Relaxed structures from a DFT study of these cases:
- the reaction MoCl5 → MoCl4* + Cl* on bare Co(0001)
- MoCl5 adsorbed on bare Co(0001)

They can include metastable forms and reference structures, such as a clean host or a free molecule. Learned potentials proposed many of the starting structures, and made any amorphous part.

A slab (Cl5Co64Mo, net moment 115.9 μB), relaxed in r2SCAN+rVV10 with the first 32 atoms held:
70
Lattice="9.8533 0 0 -4.9267 8.5332 0 0 0 25" pbc="T T F"
Co 0 1.422 6
Co 2.463 1.422 6
Co 4.927 1.422 6
Co 7.39 1.422 6
Co -1.232 3.556 6
Co 1.232 3.556 6
Co 3.695 3.556 6
Co 6.158 3.556 6
Co -2.463 5.689 6
Co 0 5.689 6
Co 2.463 5.689 6
Co 4.927 5.689 6
Co -3.695 7.822 6
Co -1.232 7.822 6
Co 1.232 7.822 6
Co 3.695 7.822 6
Co 1.232 0.711 8.001
Co 3.695 0.711 8.001
Co 6.158 0.711 8.001
Co 8.622 0.711 8.001
Co 0 2.844 8.001
Co 2.463 2.844 8.001
Co 4.927 2.844 8.001
Co 7.39 2.844 8.001
Co -1.232 4.978 8.001
Co 1.232 4.978 8.001
Co 3.695 4.978 8.001
Co 6.158 4.978 8.001
Co -2.463 7.111 8.001
Co 0 7.111 8.001
Co 2.463 7.111 8.001
Co 4.927 7.111 8.001
Co 7.384 1.426 10.047
Co -1.23 3.561 10.048
Co 1.229 3.552 10.036
Co -3.692 7.824 10.047
Co 3.662 7.846 10.05
Co -0.002 1.404 10.074
Co 2.461 1.412 10.086
Co 4.91 1.429 10.059
Co 3.682 3.569 10.075
Co 6.152 3.568 10.061
Co -2.474 5.663 10.067
Co -0.015 5.689 10.071
Co 2.476 5.705 10.069
Co 4.927 5.693 10.082
Co -1.21 7.848 10.056
Co 1.225 7.811 10.072
Co 7.398 2.848 11.944
Co -0.014 2.853 11.946
Co 1.26 4.97 11.946
Co -2.433 7.074 11.947
Co 4.913 7.152 11.946
Co 1.243 0.709 12.047
Co 6.128 0.712 11.954
Co 8.602 0.756 12.035
Co 4.936 2.835 11.963
Co 2.437 2.868 11.976
Co 0.005 7.096 12.021
Co 2.436 7.097 12.04
Co 3.682 0.724 12.061
Co -1.225 4.968 12.056
Co 3.7 4.957 12.061
Co 6.119 4.979 12.068
Cl 3.764 7.897 13.987
Cl 2.312 0.862 14.118
Cl -1.304 6.283 14.056
Mo -3.683 7.064 14.059
Cl 5.15 4.789 14.192
Cl -3.723 7.202 16.385

A slab (Cl5Co64Mo, net moment 115.9 μB), relaxed in r2SCAN+rVV10 with the first 32 atoms held:
70
Lattice="9.8533 0 0 -4.9267 8.5332 0 0 0 25" pbc="T T F"
Co 0 1.422 6
Co 2.463 1.422 6
Co 4.927 1.422 6
Co 7.39 1.422 6
Co -1.232 3.556 6
Co 1.232 3.556 6
Co 3.695 3.556 6
Co 6.158 3.556 6
Co -2.463 5.689 6
Co 0 5.689 6
Co 2.463 5.689 6
Co 4.927 5.689 6
Co -3.695 7.822 6
Co -1.232 7.822 6
Co 1.232 7.822 6
Co 3.695 7.822 6
Co 1.232 0.711 8.001
Co 3.695 0.711 8.001
Co 6.158 0.711 8.001
Co 8.622 0.711 8.001
Co 0 2.844 8.001
Co 2.463 2.844 8.001
Co 4.927 2.844 8.001
Co 7.39 2.844 8.001
Co -1.232 4.978 8.001
Co 1.232 4.978 8.001
Co 3.695 4.978 8.001
Co 6.158 4.978 8.001
Co -2.463 7.111 8.001
Co 0 7.111 8.001
Co 2.463 7.111 8.001
Co 4.927 7.111 8.001
Co -0.033 1.446 10.047
Co 2.468 1.424 10.048
Co -1.237 3.559 10.047
Co 0.002 5.695 10.048
Co 2.461 5.686 10.035
Co 4.947 1.448 10.058
Co 7.383 1.412 10.071
Co 1.23 3.537 10.075
Co 3.692 3.546 10.086
Co 6.142 3.562 10.058
Co -2.469 5.7 10.061
Co 4.915 5.703 10.076
Co -3.695 7.826 10.082
Co -1.242 7.798 10.068
Co 1.217 7.823 10.07
Co 3.709 7.839 10.069
Co 1.218 0.753 11.942
Co -1.222 4.98 11.944
Co 1.219 4.986 11.946
Co 2.494 7.105 11.945
Co 3.728 0.673 11.954
Co 6.167 0.696 12.02
Co 8.595 0.698 12.041
Co 2.477 2.841 12.048
Co 7.359 2.847 11.954
Co -0.019 2.89 12.036
Co 3.669 5.002 11.974
Co 6.168 4.969 11.964
Co 4.913 2.859 12.061
Co -2.502 7.112 12.064
Co 0.007 7.1 12.054
Co 4.933 7.091 12.068
Cl 0.06 1.504 13.989
Mo 2.461 0.668 14.061
Cl 3.53 2.99 14.128
Cl -0.086 8.42 14.053
Cl -3.502 6.925 14.18
Cl 2.417 0.776 16.389

A slab (Cl5Co64Mo, net moment 116.7 μB), relaxed in r2SCAN+rVV10 with the first 32 atoms held:
70
Lattice="9.8533 0 0 -4.9267 8.5332 0 0 0 25" pbc="T T F"
Co 0 1.422 6
Co 2.463 1.422 6
Co 4.927 1.422 6
Co 7.39 1.422 6
Co -1.232 3.556 6
Co 1.232 3.556 6
Co 3.695 3.556 6
Co 6.158 3.556 6
Co -2.463 5.689 6
Co 0 5.689 6
Co 2.463 5.689 6
Co 4.927 5.689 6
Co -3.695 7.822 6
Co -1.232 7.822 6
Co 1.232 7.822 6
Co 3.695 7.822 6
Co 1.232 0.711 8.001
Co 3.695 0.711 8.001
Co 6.158 0.711 8.001
Co 8.622 0.711 8.001
Co 0 2.844 8.001
Co 2.463 2.844 8.001
Co 4.927 2.844 8.001
Co 7.39 2.844 8.001
Co -1.232 4.978 8.001
Co 1.232 4.978 8.001
Co 3.695 4.978 8.001
Co 6.158 4.978 8.001
Co -2.463 7.111 8.001
Co 0 7.111 8.001
Co 2.463 7.111 8.001
Co 4.927 7.111 8.001
Co 2.46 1.427 10.041
Co 6.151 3.563 10.048
Co 2.45 5.687 10.047
Co 1.228 7.828 10.038
Co -0.025 1.429 10.05
Co 4.939 1.438 10.063
Co 7.395 1.42 10.069
Co 1.22 3.547 10.08
Co -1.225 3.561 10.069
Co 3.698 3.557 10.06
Co -2.459 5.711 10.083
Co 0.004 5.684 10.057
Co 4.919 5.705 10.062
Co -3.691 7.802 10.078
Co -1.263 7.828 10.068
Co 3.701 7.827 10.087
Co 1.217 0.72 11.94
Co 3.709 4.975 11.939
Co -0.014 7.105 11.936
Co 3.723 0.739 11.969
Co 6.168 0.708 11.955
Co 2.47 2.859 11.984
Co 7.394 2.857 11.96
Co -1.251 4.985 11.971
Co 1.227 4.986 12.015
Co 6.157 4.972 11.961
Co 2.401 7.076 11.987
Co 8.619 0.732 12.071
Co -0.022 2.816 12.083
Co 4.93 2.861 12.05
Co 4.929 7.101 12.065
Co -2.464 7.139 12.16
Cl 3.492 7.696 13.859
Cl 1.382 3.466 14.004
Mo 2.028 0.904 14.098
Cl 4.392 1.513 14.134
Cl -2.28 7.135 14.492
Cl 0.578 0.886 15.868

A slab (Cl5Co64Mo, net moment 116.8 μB), relaxed in r2SCAN+rVV10 with the first 32 atoms held:
70
Lattice="9.8533 0 0 -4.9267 8.5332 0 0 0 25" pbc="T T F"
Co 0 1.422 6
Co 2.463 1.422 6
Co 4.927 1.422 6
Co 7.39 1.422 6
Co -1.232 3.556 6
Co 1.232 3.556 6
Co 3.695 3.556 6
Co 6.158 3.556 6
Co -2.463 5.689 6
Co 0 5.689 6
Co 2.463 5.689 6
Co 4.927 5.689 6
Co -3.695 7.822 6
Co -1.232 7.822 6
Co 1.232 7.822 6
Co 3.695 7.822 6
Co 1.232 0.711 8.001
Co 3.695 0.711 8.001
Co 6.158 0.711 8.001
Co 8.622 0.711 8.001
Co 0 2.844 8.001
Co 2.463 2.844 8.001
Co 4.927 2.844 8.001
Co 7.39 2.844 8.001
Co -1.232 4.978 8.001
Co 1.232 4.978 8.001
Co 3.695 4.978 8.001
Co 6.158 4.978 8.001
Co -2.463 7.111 8.001
Co 0 7.111 8.001
Co 2.463 7.111 8.001
Co 4.927 7.111 8.001
Co 2.455 1.426 10.041
Co 4.942 1.428 10.049
Co -1.235 3.561 10.047
Co 2.467 5.684 10.047
Co 3.689 7.826 10.037
Co -0.023 1.436 10.065
Co 7.375 1.418 10.07
Co 3.697 3.545 10.08
Co 1.217 3.556 10.062
Co 6.141 3.56 10.07
Co -2.478 5.71 10.083
Co -0.002 5.703 10.062
Co 4.913 5.681 10.056
Co -3.673 7.826 10.067
Co -1.246 7.8 10.079
Co 1.216 7.825 10.088
Co 3.702 0.721 11.937
Co 1.21 4.973 11.94
Co 4.935 7.103 11.936
Co 1.197 0.735 11.972
Co 8.604 0.705 11.956
Co 2.449 2.858 11.986
Co 7.379 2.855 11.961
Co -1.237 4.97 11.96
Co 3.693 4.986 12.015
Co 6.17 4.983 11.972
Co 2.519 7.074 11.987
Co 6.153 0.73 12.073
Co 4.942 2.815 12.083
Co -0.011 2.858 12.053
Co -0.009 7.101 12.065
Co -2.469 7.137 12.162
Cl 1.427 7.69 13.86
Cl 3.539 3.468 14.004
Mo 2.907 0.903 14.098
Cl 0.545 1.509 14.141
Cl -2.629 7.134 14.496
Cl 4.352 0.898 15.871

A slab (Cl5Co64Mo, net moment 116.1 μB), relaxed in r2SCAN+rVV10 with the first 32 atoms held:
70
Lattice="9.8533 0 0 -4.9267 8.5332 0 0 0 25" pbc="T T F"
Co 0 1.422 6
Co 2.463 1.422 6
Co 4.927 1.422 6
Co 7.39 1.422 6
Co -1.232 3.556 6
Co 1.232 3.556 6
Co 3.695 3.556 6
Co 6.158 3.556 6
Co -2.463 5.689 6
Co 0 5.689 6
Co 2.463 5.689 6
Co 4.927 5.689 6
Co -3.695 7.822 6
Co -1.232 7.822 6
Co 1.232 7.822 6
Co 3.695 7.822 6
Co 1.232 0.711 8.001
Co 3.695 0.711 8.001
Co 6.158 0.711 8.001
Co 8.622 0.711 8.001
Co 0 2.844 8.001
Co 2.463 2.844 8.001
Co 4.927 2.844 8.001
Co 7.39 2.844 8.001
Co -1.232 4.978 8.001
Co 1.232 4.978 8.001
Co 3.695 4.978 8.001
Co 6.158 4.978 8.001
Co -2.463 7.111 8.001
Co 0 7.111 8.001
Co 2.463 7.111 8.001
Co 4.927 7.111 8.001
Co 2.48 1.445 10.046
Co 6.151 3.56 10.037
Co -0.008 5.691 10.05
Co -3.706 7.797 10.047
Co 1.226 7.828 10.05
Co -0.034 1.442 10.055
Co 4.919 1.415 10.078
Co 7.384 1.421 10.067
Co 1.227 3.543 10.09
Co -1.233 3.561 10.066
Co 3.681 3.562 10.061
Co -2.461 5.7 10.079
Co 2.449 5.697 10.054
Co 4.913 5.697 10.06
Co -1.262 7.84 10.075
Co 3.704 7.833 10.09
Co 1.214 0.722 11.854
Co 6.138 0.695 11.982
Co 7.384 2.848 11.953
Co 4.936 2.857 11.957
Co -1.229 5.003 11.981
Co 1.232 4.987 11.981
Co 3.682 4.985 11.957
Co 6.151 4.963 11.957
Co -0.036 7.132 11.955
Co 2.455 7.105 11.98
Co 3.694 0.72 12.082
Co 8.579 0.701 12.069
Co 2.491 2.847 12.057
Co -0.012 2.887 12.069
Co -2.472 7.107 12.083
Co 4.938 7.086 12.057
Mo 0.487 1.143 14.115
Cl 2.95 1.771 14.112
Cl -3.758 7.225 14.112
Cl 7.98 0.539 14.293
Cl -0.158 3.494 14.292
Cl 0.768 0.977 16.422

A slab (Cl5Co64Mo, net moment 117.9 μB), relaxed in r2SCAN+rVV10 with the first 32 atoms held:
70
Lattice="9.8533 0 0 -4.9267 8.5332 0 0 0 25" pbc="T T F"
Co 0 1.422 6
Co 2.463 1.422 6
Co 4.927 1.422 6
Co 7.39 1.422 6
Co -1.232 3.556 6
Co 1.232 3.556 6
Co 3.695 3.556 6
Co 6.158 3.556 6
Co -2.463 5.689 6
Co 0 5.689 6
Co 2.463 5.689 6
Co 4.927 5.689 6
Co -3.695 7.822 6
Co -1.232 7.822 6
Co 1.232 7.822 6
Co 3.695 7.822 6
Co 1.232 0.711 8.001
Co 3.695 0.711 8.001
Co 6.158 0.711 8.001
Co 8.622 0.711 8.001
Co 0 2.844 8.001
Co 2.463 2.844 8.001
Co 4.927 2.844 8.001
Co 7.39 2.844 8.001
Co -1.232 4.978 8.001
Co 1.232 4.978 8.001
Co 3.695 4.978 8.001
Co 6.158 4.978 8.001
Co -2.463 7.111 8.001
Co 0 7.111 8.001
Co 2.463 7.111 8.001
Co 4.927 7.111 8.001
Co -0.029 1.435 10.045
Co 4.944 1.435 10.045
Co -1.229 3.574 10.05
Co 6.145 3.574 10.05
Co 2.458 5.698 10.027
Co -3.697 7.816 10.047
Co -1.241 7.816 10.047
Co 2.457 1.437 10.086
Co 7.384 1.422 10.052
Co 1.252 3.546 10.074
Co 3.664 3.546 10.074
Co -2.468 5.666 10.08
Co -0.011 5.698 10.069
Co 4.927 5.698 10.068
Co 1.223 7.833 10.081
Co 3.692 7.833 10.08
Co 1.192 0.704 11.948
Co 3.727 0.705 11.948
Co 7.385 2.835 11.945
Co -0.011 2.885 11.947
Co 4.929 2.885 11.948
Co 2.459 7.078 11.95
Co 6.157 0.732 12.032
Co 8.614 0.732 12.03
Co 1.231 4.977 11.954
Co 3.687 4.977 11.955
Co -2.467 7.11 11.956
Co 0.016 7.132 12.037
Co 4.903 7.132 12.035
Co -1.206 4.981 12.055
Co 6.125 4.981 12.056
Co 2.459 2.805 12.212
Cl -2.466 5.846 13.956
Cl 0.054 8.53 14.081
Cl 4.865 8.529 14.075
Mo 2.461 0.037 14.166
Cl 2.46 2.45 14.501
Cl -2.474 8.151 16.452

A slab (Cl5Co64Mo, net moment 117 μB), relaxed in r2SCAN+rVV10 with the first 32 atoms held:
70
Lattice="9.8533 0 0 -4.9267 8.5332 0 0 0 25" pbc="T T F"
Co 0 1.422 6
Co 2.463 1.422 6
Co 4.927 1.422 6
Co 7.39 1.422 6
Co -1.232 3.556 6
Co 1.232 3.556 6
Co 3.695 3.556 6
Co 6.158 3.556 6
Co -2.463 5.689 6
Co 0 5.689 6
Co 2.463 5.689 6
Co 4.927 5.689 6
Co -3.695 7.822 6
Co -1.232 7.822 6
Co 1.232 7.822 6
Co 3.695 7.822 6
Co 1.232 0.711 8.001
Co 3.695 0.711 8.001
Co 6.158 0.711 8.001
Co 8.622 0.711 8.001
Co 0 2.844 8.001
Co 2.463 2.844 8.001
Co 4.927 2.844 8.001
Co 7.39 2.844 8.001
Co -1.232 4.978 8.001
Co 1.232 4.978 8.001
Co 3.695 4.978 8.001
Co 6.158 4.978 8.001
Co -2.463 7.111 8.001
Co 0 7.111 8.001
Co 2.463 7.111 8.001
Co 4.927 7.111 8.001
Co 2.452 1.365 10.013
Co 1.195 3.577 10.026
Co 3.739 3.594 10.013
Co 3.698 7.82 10.045
Co 0.023 1.431 10.082
Co 4.917 1.427 10.085
Co 7.388 1.419 10.052
Co -1.235 3.558 10.084
Co 6.167 3.56 10.072
Co -2.465 5.69 10.069
Co -0.004 5.691 10.084
Co 2.467 5.665 10.082
Co 4.922 5.693 10.095
Co -3.701 7.824 10.095
Co -1.231 7.813 10.072
Co 1.233 7.826 10.052
Co 2.49 2.829 11.756
Co 3.702 0.705 12.034
Co 6.178 0.7 12.009
Co 8.634 0.722 11.961
Co 4.935 2.841 12.034
Co 7.393 2.816 11.956
Co -1.227 4.975 12.047
Co 6.123 4.956 12.022
Co 0.026 7.123 11.956
Co 2.46 7.095 11.961
Co 4.892 7.131 11.969
Co -2.463 7.153 12.022
Co 1.236 0.723 12.123
Co -0.006 2.863 12.056
Co 1.213 4.974 12.056
Co 3.687 4.968 12.123
Cl -2.552 5.74 13.87
Mo 2.512 2.817 13.957
Cl 4.68 1.564 14.111
Cl 0.412 4.028 14.198
Cl 1.351 0.788 14.519
Cl 3.689 4.836 14.518
